Relaxed structures from a DFT study of the aqueous equilibrium [Sn(OH)4(H2O)2] + C6H8O7 ⇌ [Sn(C6H6O7)(OH)2(H2O)2] + 2 H2O; ligand, in any protonation state: citrate

They can include metastable forms and fragments. Learned potentials proposed many of the starting structures.

A dissolved species (6 C, 12 H, 11 O and 1 Sn atoms, singlet), relaxed in B3LYP-D4 in a continuum of water:
30
pbc="F F F"
Sn 1.724 0.266 -0.952
O -0.206 0.404 -0.279
C -0.446 -0.182 0.991
C -0.443 0.931 2.078
C -1.301 2.144 1.764
O -1.872 2.786 2.632
O -1.36 2.52 0.495
C -1.803 -0.893 0.982
C -1.93 -2.077 0.062
O -3.13 -2.641 0.145
O -1.065 -2.52 -0.68
C 0.699 -1.158 1.381
O 1.798 -1.052 0.696
O 0.559 -1.935 2.321
H -0.744 0.528 3.052
H 0.586 1.317 2.177
H -2.057 -1.241 1.995
H -2.591 -0.176 0.702
O 3.429 -0.22 -1.875
O 0.938 1.29 -2.759
O 2.292 1.977 -0.052
O 1.003 -1.538 -2.02
H -0.875 1.825 -0.058
H -3.183 -3.404 -0.463
H 4.124 0.424 -1.663
H 0.13 1.818 -2.62
H 1.575 1.877 -3.206
H 3.183 2.244 -0.329
H 0.769 -1.409 -2.955
H 0.198 -1.903 -1.561

A dissolved species (6 C, 10 H, 10 O and 1 Sn atoms, singlet), relaxed in B3LYP-D4 in a continuum of water:
27
pbc="F F F"
Sn -1.156 1.329 -0.322
O 0.331 0.188 0.444
C 0.105 -1.166 0.062
C 0.551 -1.39 -1.401
C -0.024 -0.498 -2.501
O -0.664 0.608 -2.207
O 0.157 -0.819 -3.674
C 0.897 -2.071 1.022
C 2.364 -1.714 1.195
O 3.223 -2.557 1.397
O 2.681 -0.424 1.179
C -1.414 -1.485 0.183
O -1.819 -2.633 0.315
O -2.204 -0.45 0.094
H 0.363 -2.432 -1.694
H 1.643 -1.243 -1.452
H 0.449 -1.994 2.028
H 0.833 -3.119 0.708
O 0.337 2.915 -0.527
O -1.542 2.041 1.73
O -2.585 2.48 -1.045
H 1.858 0.106 0.952
H 1.177 2.768 -0.054
H 0.052 3.825 -0.325
H -1.677 2.999 1.85
H -0.879 1.767 2.391
H -3.054 2.967 -0.348

A dissolved species (6 C, 10 H, 10 O and 1 Sn atoms, singlet), relaxed in B3LYP-D4 in a continuum of water:
27
pbc="F F F"
Sn -1.814 0.627 -0.271
O 0.03 -0.632 -0.477
C 1.02 -0.143 0.466
C 2.424 -0.604 0.058
C 2.962 -0.035 -1.234
O 4.134 0.186 -1.453
O 1.998 0.163 -2.144
C 0.674 -0.752 1.831
C -0.732 -0.585 2.396
O -1.7 -0.099 1.665
O -0.942 -0.946 3.552
C 0.927 1.411 0.52
O -0.218 1.923 0.183
O 1.89 2.071 0.887
H 2.405 -1.701 -0.056
H 3.134 -0.37 0.859
H 1.377 -0.366 2.582
H 0.846 -1.839 1.767
O -1.681 0.793 -2.256
O -3.347 1.772 0.278
O -2.922 -1.264 -0.543
H 0.382 -0.538 -1.39
H 2.362 0.508 -2.982
H -2.533 1.049 -2.646
H -3.721 2.242 -0.486
H -3.502 -1.312 -1.325
H -3.454 -1.559 0.22

A dissolved species (6 C, 10 H, 10 O and 1 Sn atoms, singlet), relaxed in B3LYP-D4 in a continuum of water:
27
pbc="F F F"
Sn -0.647 1.884 -0.27
O -0.504 -0.102 -0.62
C -0.33 -0.834 0.571
C 1.174 -0.95 0.906
C 1.901 0.36 0.991
O 1.446 1.462 0.657
O 3.125 0.255 1.452
C -0.973 -2.228 0.389
C -0.508 -2.893 -0.883
O -1.43 -2.885 -1.847
O 0.594 -3.392 -1.037
C -1.047 -0.131 1.769
O -1.332 1.123 1.59
O -1.281 -0.741 2.808
H 1.676 -1.528 0.113
H 1.339 -1.499 1.844
H -0.696 -2.874 1.233
H -2.064 -2.114 0.366
O -2.375 2.196 -1.224
O 0.634 2.137 -2.069
O -0.29 3.762 0.281
H -2.567 3.144 -1.305
H 0.551 3.841 0.759
H 0.383 2.86 -2.671
H 3.566 1.129 1.461
H 0.731 1.339 -2.62
H -1.074 -3.322 -2.645

A dissolved species with 12 outer waters (6 C, 36 H, 23 O and 1 Sn atoms, singlet), relaxed in B3LYP-D4 in a continuum of water:
66
pbc="F F F"
Sn 0.718 0.223 0.249
O -1.196 0.451 0.984
C -1.479 -0.247 2.182
C -1.435 0.754 3.37
C -2.244 2.022 3.166
O -2.796 2.607 4.086
O -2.282 2.509 1.934
C -2.868 -0.906 2.1
C -2.969 -2.111 1.198
O -3.978 -2.898 1.485
O -2.196 -2.358 0.271
C -0.396 -1.325 2.47
O 0.68 -1.27 1.752
O -0.577 -2.153 3.36
H -1.755 0.277 4.304
H -0.392 1.088 3.502
H -3.213 -1.2 3.099
H -3.589 -0.16 1.725
O 2.379 -0.455 -0.669
O 0.258 1.803 -1.121
O 1.625 1.557 1.482
O -0.213 -1.225 -1.05
H -1.811 1.841 1.327
H -4.013 -3.707 0.854
H 3.147 0.156 -0.581
H -0.496 1.711 -1.771
H 1.088 2.187 -1.591
H 1.212 2.44 1.397
H -0.338 -1.035 -2.038
H -1.052 -1.57 -0.651
O -1.708 -5.736 -1.058
H -0.99 -5.218 -0.612
H -1.65 -5.492 -1.994
O 2.118 5.258 -0.891
H 1.399 4.977 -0.28
H 1.732 5.967 -1.428
O 2.237 0.03 -3.391
H 2.292 -0.204 -2.431
H 2.297 1 -3.391
O 0.076 -4.263 0.389
H 0.902 -3.854 0.035
H -0.537 -3.52 0.522
O 4.224 1.924 1.912
H 3.238 1.796 1.811
H 4.334 2.838 2.214
O -0.391 -0.687 -3.588
H 0.552 -0.387 -3.653
H -0.916 0.138 -3.534
O 2.392 2.812 -2.122
H 2.353 3.735 -1.77
H 3.143 2.384 -1.645
O 4.374 1.472 -0.734
H 4.482 1.714 0.223
H 5.262 1.297 -1.079
O -4.113 -5.005 -0.005
H -3.241 -5.254 -0.415
H -4.721 -4.881 -0.751
O 0.247 3.985 0.704
H -0.548 4.201 1.215
H -0.048 3.343 0.027
O -1.772 1.629 -2.833
H -2.624 1.461 -2.399
H -1.909 2.427 -3.369
O 2.486 -3.187 -0.515
H 2.496 -2.2 -0.586
H 2.709 -3.503 -1.403
